Relaxed structures from a DFT study of Cu on Mo's site at the 1/2⟨111⟩ edge dislocation in Mo (Im-3m)

They can include metastable forms and reference structures, such as a clean host or a free molecule. Learned potentials proposed many of the starting structures, and made any amorphous part.

The defect in the dipole's cell (CuMo608), relaxed in PBEsol with the first 429 atoms held:
609
Lattice="39.4671 0 0 0.48 30.9928 -2.5555 0 0 7.6665" pbc="T T T"
Mo 0.737 15.525 -1.279
Mo 3.352 15.666 -1.283
Mo 16.553 15.688 -1.271
Mo 5.978 15.79 -1.285
Mo 13.926 15.808 -1.269
Mo 8.623 15.868 -1.281
Mo 11.278 15.875 -1.274
Mo 0.596 20.058 -1.292
Mo 3.249 20.169 -1.292
Mo 16.651 20.191 -1.264
Mo 5.921 20.255 -1.288
Mo 8.605 20.305 -1.281
Mo 11.294 20.31 -1.274
Mo 13.979 20.27 -1.267
Mo 39.84 24.508 -1.276
Mo 3.116 24.606 -1.279
Mo 16.776 24.633 -1.279
Mo 5.853 24.684 -1.278
Mo 8.585 24.732 -1.278
Mo 11.314 24.739 -1.277
Mo 14.043 24.704 -1.277
Mo 36.798 28.696 -1.271
Mo 39.632 28.833 -1.274
Mo 19.711 28.874 -1.284
Mo 2.982 28.958 -1.275
Mo 16.897 29.002 -1.282
Mo 5.782 29.067 -1.276
Mo 8.563 29.141 -1.276
Mo 14.105 29.103 -1.283
Mo 11.332 29.156 -1.281
Mo 7.921 9.15 -0.061
Mo 0.536 0.027 -0.001
Mo 17.433 0.123 -0.001
Mo 3.369 0.162 -0.002
Mo 6.193 0.287 -0.003
Mo 14.602 0.259 -0.001
Mo 8.998 0.365 -0.001
Mo 11.792 0.355 -0.001
Mo 26 4.092 0.002
Mo 28.751 4.053 -0.001
Mo 31.499 4.063 -0.003
Mo 34.255 4.121 -0.004
Mo 23.237 4.174 0.003
Mo 37.024 4.211 -0.005
Mo 0.342 4.321 -0.009
Mo 20.457 4.281 0.006
Mo 3.151 4.448 -0.015
Mo 17.654 4.41 0.012
Mo 6.005 4.602 -0.018
Mo 14.806 4.567 0.015
Mo 11.882 4.737 0
Mo 8.942 4.756 -0.001
Mo 26.061 8.509 -0.007
Mo 28.769 8.474 -0.003
Mo 31.477 8.481 0.001
Mo 34.185 8.527 0.005
Mo 23.36 8.578 -0.009
Mo 36.887 8.604 0.007
Mo 20.668 8.673 -0.008
Mo 39.581 8.703 0.005
Mo 2.783 8.817 0
Mo 17.996 8.785 -0.003
Mo 15.368 8.926 0.015
Mo 5.402 8.957 -0.021
Mo 10.372 9.237 0.008
Mo 36.768 13.08 0.011
Mo 20.845 13.179 -0.012
Mo 39.395 13.207 0.009
Mo 2.541 13.349 0.006
Mo 18.233 13.32 -0.008
Mo 5.145 13.5 0.004
Mo 15.631 13.474 -0.004
Mo 7.76 13.626 0.002
Mo 13.021 13.609 -0.001
Mo 10.391 13.67 0
Mo 39.271 17.75 -0.011
Mo 2.426 17.883 -0.013
Mo 5.066 17.995 -0.012
Mo 15.719 17.981 0.014
Mo 7.724 18.072 -0.007
Mo 10.396 18.096 0.002
Mo 13.065 18.064 0.01
Mo 39.064 22.264 -0.007
Mo 2.286 22.367 -0.008
Mo 15.813 22.448 0.007
Mo 4.986 22.452 -0.007
Mo 7.693 22.509 -0.004
Mo 10.401 22.529 0.001
Mo 13.109 22.507 0.004
Mo 38.8 26.642 0.008
Mo 2.124 26.756 0.004
Mo 4.898 26.854 0.002
Mo 7.657 26.924 0.001
Mo 10.407 26.95 0
Mo 13.156 26.926 -0.003
Mo 15.914 26.857 -0.004
Mo 35.763 30.797 -0.001
Mo 21.696 30.924 -0.001
Mo 38.594 30.931 -0.001
Mo 12.836 9.119 0.058
Mo 4.847 6.682 1.25
Mo 7.726 6.818 1.226
Mo 30.587 1.847 1.276
Mo 25.041 1.926 1.281
Mo 27.819 1.855 1.279
Mo 33.362 1.905 1.274
Mo 22.242 2.038 1.281
Mo 36.157 2.006 1.274
Mo 38.969 2.127 1.272
Mo 19.421 2.17 1.283
Mo 2.33 2.26 1.269
Mo 16.58 2.319 1.285
Mo 5.179 2.408 1.269
Mo 8.033 2.543 1.271
Mo 13.721 2.477 1.281
Mo 10.875 2.571 1.279
Mo 25.12 6.316 1.276
Mo 27.85 6.268 1.276
Mo 30.578 6.262 1.276
Mo 33.309 6.298 1.277
Mo 22.385 6.396 1.278
Mo 36.044 6.367 1.277
Mo 19.643 6.496 1.283
Mo 38.785 6.46 1.275
Mo 2.066 6.567 1.267
Mo 16.886 6.612 1.296
Mo 14.068 6.742 1.31
Mo 11.056 6.852 1.3
Mo 27.882 10.699 1.27
Mo 30.571 10.69 1.277
Mo 33.258 10.725 1.284
Mo 22.534 10.842 1.262
Mo 25.2 10.752 1.264
Mo 35.934 10.801 1.29
Mo 38.594 10.906 1.29
Mo 1.764 11.03 1.288
Mo 19.887 10.957 1.265
Mo 17.268 11.093 1.27
Mo 4.369 11.178 1.281
Mo 14.681 11.264 1.281
Mo 6.945 11.353 1.271
Mo 12.107 11.42 1.286
Mo 9.524 11.462 1.274
Mo 38.463 15.43 1.279
Mo 1.608 15.573 1.275
Mo 17.425 15.642 1.284
Mo 4.225 15.71 1.271
Mo 6.857 15.822 1.271
Mo 14.804 15.772 1.287
Mo 9.509 15.879 1.276
Mo 12.163 15.86 1.284
Mo 1.477 20.097 1.264
Mo 4.138 20.201 1.263
Mo 14.872 20.248 1.29
Mo 6.814 20.276 1.27
Mo 9.502 20.311 1.276
Mo 12.19 20.302 1.284
Mo 1.288 24.542 1.279
Mo 4.029 24.635 1.277
Mo 6.765 24.704 1.276
Mo 9.495 24.739 1.278
Mo 12.223 24.732 1.278
Mo 14.953 24.684 1.278
Mo 37.745 28.743 1.284
Mo 1.106 28.876 1.282
Mo 3.917 28.997 1.28
Mo 17.833 28.961 1.272
Mo 6.712 29.097 1.28
Mo 12.255 29.145 1.275
Mo 15.033 29.074 1.272
Mo 9.486 29.154 1.278
Mo 37.95 4.246 2.55
Mo 1.275 4.361 2.545
Mo 4.096 4.495 2.539
Mo 6.971 4.659 2.537
Mo 26.964 8.493 2.55
Mo 21.564 8.639 2.547
Mo 24.26 8.552 2.547
Mo 6.254 9.014 2.521
Mo 8.748 9.203 2.507
Mo 19.102 13.271 2.546
Mo 0.676 17.796 2.544
Mo 3.303 17.923 2.542
Mo 5.95 18.025 2.544
Mo 0.491 22.3 2.548
Mo 3.185 22.398 2.547
Mo 5.887 22.475 2.549
Mo 1.48 0.072 2.554
Mo 18.378 0.075 2.554
Mo 4.312 0.206 2.554
Mo 15.544 0.216 2.554
Mo 7.13 0.321 2.553
Mo 12.727 0.331 2.556
Mo 9.93 0.373 2.554
Mo 24.16 4.143 2.558
Mo 26.917 4.074 2.557
Mo 29.666 4.051 2.554
Mo 32.417 4.078 2.552
Mo 35.176 4.148 2.552
Mo 21.386 4.243 2.561
Mo 18.592 4.365 2.566
Mo 15.761 4.51 2.57
Mo 12.871 4.684 2.567
Mo 9.923 4.78 2.555
Mo 29.671 8.472 2.554
Mo 32.38 8.492 2.558
Mo 35.087 8.55 2.561
Mo 37.787 8.635 2.562
Mo 1.008 8.739 2.56
Mo 18.882 8.746 2.551
Mo 3.665 8.86 2.552
Mo 16.235 8.876 2.562
Mo 13.665 9.045 2.599
Mo 11.18 9.222 2.593
Mo 35.006 13.008 2.566
Mo 37.646 13.12 2.566
Mo 0.801 13.253 2.564
Mo 3.409 13.399 2.561
Mo 16.498 13.422 2.551
Mo 6.015 13.547 2.559
Mo 13.892 13.569 2.553
Mo 8.635 13.652 2.557
Mo 11.269 13.661 2.556
Mo 16.6 17.945 2.569
Mo 13.952 18.041 2.567
Mo 8.614 18.086 2.55
Mo 11.287 18.092 2.56
Mo 16.712 22.421 2.562
Mo 8.596 22.52 2.553
Mo 11.304 22.526 2.557
Mo 14.012 22.491 2.56
Mo 39.732 26.682 2.562
Mo 3.05 26.791 2.558
Mo 16.837 26.826 2.55
Mo 5.819 26.882 2.557
Mo 8.574 26.938 2.556
Mo 11.323 26.948 2.554
Mo 14.074 26.907 2.552
Mo 36.706 30.841 2.555
Mo 39.539 30.976 2.555
Mo 28.742 1.844 3.833
Mo 25.969 1.896 3.836
Mo 31.511 1.86 3.83
Mo 34.292 1.935 3.829
Mo 23.177 1.997 3.836
Mo 37.092 2.045 3.829
Mo 20.364 2.124 3.837
Mo 0.443 2.17 3.827
Mo 3.277 2.308 3.824
Mo 17.53 2.267 3.84
Mo 14.674 2.425 3.839
Mo 6.132 2.458 3.825
Mo 8.98 2.568 3.826
Mo 11.822 2.555 3.837
Mo 26.031 6.296 3.831
Mo 28.759 6.262 3.831
Mo 31.488 6.269 3.831
Mo 34.22 6.318 3.832
Mo 23.297 6.366 3.832
Mo 36.957 6.397 3.832
Mo 0.233 6.494 3.828
Mo 20.558 6.461 3.835
Mo 2.987 6.605 3.816
Mo 17.809 6.572 3.845
Mo 5.788 6.724 3.801
Mo 8.73 6.847 3.791
Mo 26.093 10.73 3.821
Mo 28.778 10.691 3.827
Mo 31.467 10.697 3.834
Mo 34.152 10.747 3.842
Mo 23.421 10.809 3.817
Mo 36.823 10.834 3.845
Mo 20.767 10.916 3.819
Mo 39.476 10.945 3.845
Mo 18.138 11.045 3.824
Mo 2.636 11.076 3.842
Mo 5.231 11.236 3.833
Mo 15.54 11.203 3.832
Mo 7.805 11.399 3.826
Mo 12.967 11.376 3.841
Mo 10.387 11.468 3.835
Mo 36.719 15.337 3.837
Mo 39.334 15.478 3.833
Mo 2.48 15.62 3.828
Mo 18.296 15.595 3.837
Mo 15.679 15.732 3.841
Mo 5.101 15.752 3.825
Mo 7.739 15.848 3.828
Mo 13.045 15.837 3.841
Mo 10.394 15.881 3.835
Mo 39.184 20.016 3.82
Mo 2.362 20.134 3.819
Mo 5.028 20.23 3.821
Mo 15.762 20.221 3.846
Mo 7.709 20.293 3.827
Mo 10.398 20.313 3.834
Mo 13.085 20.288 3.841
Mo 38.925 24.473 3.838
Mo 2.202 24.575 3.833
Mo 4.942 24.661 3.832
Mo 7.675 24.72 3.832
Mo 10.405 24.741 3.833
Mo 13.133 24.72 3.833
Mo 15.864 24.66 3.832
Mo 38.689 28.789 3.839
Mo 2.045 28.918 3.836
Mo 18.771 28.919 3.827
Mo 4.851 29.034 3.835
Mo 15.964 29.04 3.828
Mo 7.638 29.122 3.835
Mo 13.179 29.128 3.829
Mo 10.409 29.159 3.832
Mo 15.018 6.695 3.86
Mo 12.106 6.833 3.881
Mo 19.324 0.027 5.11
Mo 2.425 0.117 5.11
Mo 5.254 0.248 5.109
Mo 16.488 0.17 5.109
Mo 8.065 0.348 5.109
Mo 13.663 0.298 5.111
Mo 10.86 0.369 5.109
Mo 25.081 4.116 5.113
Mo 27.834 4.061 5.111
Mo 30.582 4.054 5.108
Mo 33.335 4.097 5.107
Mo 22.313 4.207 5.115
Mo 36.099 4.179 5.106
Mo 19.526 4.322 5.119
Mo 38.878 4.283 5.103
Mo 2.211 4.403 5.099
Mo 5.047 4.546 5.093
Mo 16.71 4.458 5.126
Mo 13.843 4.626 5.127
Mo 7.948 4.712 5.099
Mo 10.895 4.772 5.108
Mo 25.16 8.528 5.103
Mo 27.866 8.482 5.106
Mo 30.574 8.474 5.11
Mo 33.283 8.508 5.114
Mo 22.462 8.607 5.102
Mo 35.988 8.576 5.117
Mo 19.774 8.708 5.104
Mo 38.685 8.668 5.117
Mo 1.898 8.776 5.114
Mo 17.114 8.829 5.112
Mo 4.54 8.907 5.101
Mo 14.512 8.981 5.139
Mo 7.095 9.082 5.061
Mo 9.574 9.234 5.087
Mo 35.888 13.042 5.121
Mo 19.972 13.224 5.099
Mo 38.521 13.163 5.121
Mo 1.672 13.3 5.119
Mo 4.277 13.45 5.115
Mo 17.365 13.37 5.104
Mo 14.762 13.523 5.107
Mo 6.886 13.59 5.114
Mo 12.146 13.64 5.111
Mo 9.513 13.667 5.112
Mo 38.4 17.703 5.101
Mo 1.55 17.84 5.099
Mo 17.478 17.906 5.124
Mo 4.184 17.96 5.098
Mo 14.837 18.013 5.123
Mo 6.836 18.051 5.101
Mo 9.504 18.094 5.109
Mo 12.177 18.081 5.118
Mo 1.388 22.334 5.103
Mo 4.085 22.426 5.103
Mo 6.79 22.494 5.105
Mo 9.499 22.527 5.11
Mo 12.207 22.519 5.113
Mo 14.913 22.471 5.117
Mo 37.864 26.6 5.121
Mo 1.196 26.72 5.116
Mo 3.974 26.824 5.113
Mo 17.761 26.792 5.105
Mo 6.739 26.905 5.112
Mo 9.491 26.947 5.111
Mo 12.239 26.94 5.108
Mo 14.993 26.884 5.107
Mo 34.821 30.755 5.111
Mo 37.65 30.886 5.111
Mo 20.75 30.972 5.11
Mo 12.011 9.179 5.168
Mo 6.746 6.771 6.35
Mo 29.665 1.842 6.388
Mo 26.895 1.872 6.391
Mo 32.435 1.88 6.385
Mo 24.11 1.959 6.391
Mo 35.223 1.969 6.385
Mo 21.304 2.08 6.392
Mo 38.03 2.085 6.383
Mo 1.385 2.214 6.382
Mo 18.477 2.218 6.394
Mo 4.227 2.357 6.38
Mo 15.628 2.372 6.396
Mo 7.084 2.505 6.384
Mo 12.77 2.521 6.391
Mo 9.927 2.575 6.386
Mo 24.209 6.34 6.387
Mo 26.94 6.28 6.386
Mo 29.668 6.26 6.387
Mo 32.398 6.281 6.387
Mo 35.132 6.341 6.387
Mo 21.472 6.427 6.389
Mo 37.871 6.428 6.387
Mo 1.149 6.53 6.381
Mo 18.727 6.533 6.397
Mo 3.913 6.644 6.367
Mo 15.956 6.653 6.412
Mo 13.098 6.794 6.433
Mo 9.837 6.851 6.375
Mo 26.987 10.712 6.378
Mo 29.674 10.688 6.385
Mo 32.363 10.709 6.392
Mo 24.31 10.779 6.374
Mo 35.044 10.772 6.399
Mo 21.649 10.878 6.373
Mo 37.71 10.868 6.401
Mo 0.888 10.987 6.401
Mo 19.011 11 6.377
Mo 3.505 11.125 6.396
Mo 16.403 11.146 6.383
Mo 6.089 11.297 6.385
Mo 13.826 11.325 6.396
Mo 8.665 11.438 6.381
Mo 11.248 11.452 6.396
Mo 37.592 15.383 6.391
Mo 19.163 15.545 -1.277
Mo 27.076 19.604 -1.281
Mo 29.64 19.562 -1.288
Mo 32.228 19.639 -1.269
Mo 24.507 19.77 -1.291
Mo 34.812 19.792 -1.279
Mo 21.923 19.948 -1.276
Mo 37.424 19.93 -1.288
Mo 19.299 20.083 -1.268
Mo 28.165 24.09 -1.324
Mo 25.1 24.269 -1.323
Mo 22.28 24.424 -1.3
Mo 37.09 24.396 -1.264
Mo 19.52 24.542 -1.286
Mo 28.267 28.426 -1.28
Mo 31.106 28.442 -1.27
Mo 25.429 28.541 -1.285
Mo 33.957 28.559 -1.269
Mo 22.565 28.718 -1.285
Mo 31.393 24.168 -1.203
Mo 34.304 24.285 -1.246
Mo 26.363 21.897 -0.124
Mo 28.787 12.91 -0.007
Mo 31.46 12.921 0.003
Mo 23.47 13.049 -0.017
Mo 26.121 12.957 -0.013
Mo 34.121 12.982 0.008
Mo 28.799 17.343 -0.006
Mo 26.169 17.415 -0.006
Mo 31.42 17.375 -0.004
Mo 34.042 17.476 -0.004
Mo 23.564 17.564 -0.003
Mo 36.652 17.614 -0.008
Mo 20.962 17.721 0.004
Mo 18.35 17.862 0.011
Mo 28.81 21.814 -0.042
Mo 33.772 22.012 0.026
Mo 23.822 22.107 -0.024
Mo 36.391 22.146 0.004
Mo 21.185 22.255 -0.004
Mo 18.508 22.363 0.006
Mo 30.192 26.235 0.005
Mo 27.267 26.256 -0.014
Mo 33.136 26.368 0.019
Mo 24.356 26.455 -0.018
Mo 35.992 26.513 0.017
Mo 21.501 26.629 -0.016
Mo 18.693 26.757 -0.008
Mo 30.144 30.629 0
Mo 27.352 30.657 0.001
Mo 32.947 30.689 0.002
Mo 24.541 30.77 -0.002
Mo 31.256 21.826 0.097
Mo 26.074 24.212 1.235
Mo 23.216 24.38 1.247
Mo 27.908 15.141 1.27
Mo 30.564 15.127 1.277
Mo 25.264 15.216 1.266
Mo 33.211 15.193 1.282
Mo 22.643 15.349 1.269
Mo 35.842 15.301 1.281
Mo 20.033 15.495 1.276
Mo 27.94 19.562 1.267
Mo 30.511 19.571 1.288
Mo 25.361 19.703 1.265
Mo 33.093 19.677 1.288
Mo 35.679 19.84 1.273
Mo 22.789 19.894 1.276
Mo 20.177 20.04 1.285
Mo 38.3 19.975 1.266
Mo 17.537 20.158 1.29
Mo 29.276 24.142 1.3
Mo 32.4 24.209 1.325
Mo 35.242 24.32 1.306
Mo 38.009 24.433 1.286
Mo 20.438 24.505 1.266
Mo 17.692 24.606 1.274
Mo 29.212 28.421 1.281
Mo 26.38 28.493 1.272
Mo 32.054 28.476 1.283
Mo 34.908 28.606 1.286
Mo 23.523 28.657 1.27
Mo 20.664 28.824 1.27
Mo 27.165 21.823 2.449
Mo 27.01 12.934 2.545
Mo 24.352 13.015 2.539
Mo 21.717 13.132 2.54
Mo 27.043 17.381 2.549
Mo 37.523 17.66 2.547
Mo 24.681 22.049 2.514
Mo 22.069 22.21 2.55
Mo 25.338 26.375 2.542
Mo 22.445 26.578 2.537
Mo 19.627 26.717 2.546
Mo 29.679 12.908 2.552
Mo 32.35 12.934 2.561
Mo 29.674 17.334 2.552
Mo 32.297 17.402 2.553
Mo 24.438 17.519 2.555
Mo 34.913 17.52 2.553
Mo 21.831 17.668 2.557
Mo 19.223 17.818 2.565
Mo 32.07 21.899 2.627
Mo 34.632 22.057 2.576
Mo 37.277 22.185 2.553
Mo 19.404 22.33 2.558
Mo 28.254 26.22 2.56
Mo 31.196 26.278 2.563
Mo 34.097 26.422 2.577
Mo 36.932 26.558 2.569
Mo 28.285 30.636 2.557
Mo 31.077 30.641 2.557
Mo 25.482 30.725 2.553
Mo 33.885 30.723 2.557
Mo 22.653 30.866 2.554
Mo 29.586 21.776 2.66
Mo 28.793 15.13 3.828
Mo 31.447 15.147 3.835
Mo 26.144 15.186 3.821
Mo 34.09 15.225 3.838
Mo 23.513 15.301 3.822
Mo 20.902 15.447 3.829
Mo 28.806 19.54 3.83
Mo 26.242 19.677 3.841
Mo 33.948 19.739 3.838
Mo 23.652 19.833 3.826
Mo 36.551 19.886 3.826
Mo 21.054 19.997 3.839
Mo 18.419 20.121 3.845
Mo 27.107 24.085 3.81
Mo 24.147 24.336 3.792
Mo 21.36 24.465 3.818
Mo 18.604 24.575 3.828
Mo 30.159 28.42 3.841
Mo 27.324 28.452 3.829
Mo 33.007 28.515 3.84
Mo 24.477 28.599 3.826
Mo 35.858 28.654 3.842
Mo 21.615 28.771 3.827
Mo 31.373 19.598 3.85
Mo 30.448 24.158 3.868
Mo 33.368 24.25 3.875
Mo 36.171 24.358 3.852
Cu 27.95 21.729 5.02
Mo 25.513 22.006 5.035
Mo 27.898 12.92 5.103
Mo 30.57 12.911 5.11
Mo 25.236 12.984 5.096
Mo 33.236 12.957 5.118
Mo 22.594 13.091 5.095
Mo 30.552 17.346 5.109
Mo 27.919 17.353 5.107
Mo 33.171 17.436 5.108
Mo 25.299 17.46 5.104
Mo 22.697 17.617 5.109
Mo 35.784 17.567 5.106
Mo 20.094 17.771 5.118
Mo 35.506 22.105 5.119
Mo 22.947 22.161 5.098
Mo 38.163 22.223 5.108
Mo 20.295 22.292 5.112
Mo 17.613 22.394 5.115
Mo 29.225 26.205 5.11
Mo 26.296 26.306 5.091
Mo 32.17 26.32 5.137
Mo 23.402 26.518 5.094
Mo 35.047 26.469 5.129
Mo 20.56 26.675 5.098
Mo 29.213 30.627 5.113
Mo 26.419 30.687 5.11
Mo 32.01 30.659 5.112
Mo 23.599 30.815 5.11
Mo 30.404 21.822 5.201
Mo 32.902 21.961 5.158
Mo 29.679 15.126 6.387
Mo 27.027 15.16 6.378
Mo 32.331 15.166 6.392
Mo 24.39 15.26 6.377
Mo 34.967 15.262 6.393
Mo 21.771 15.397 6.382
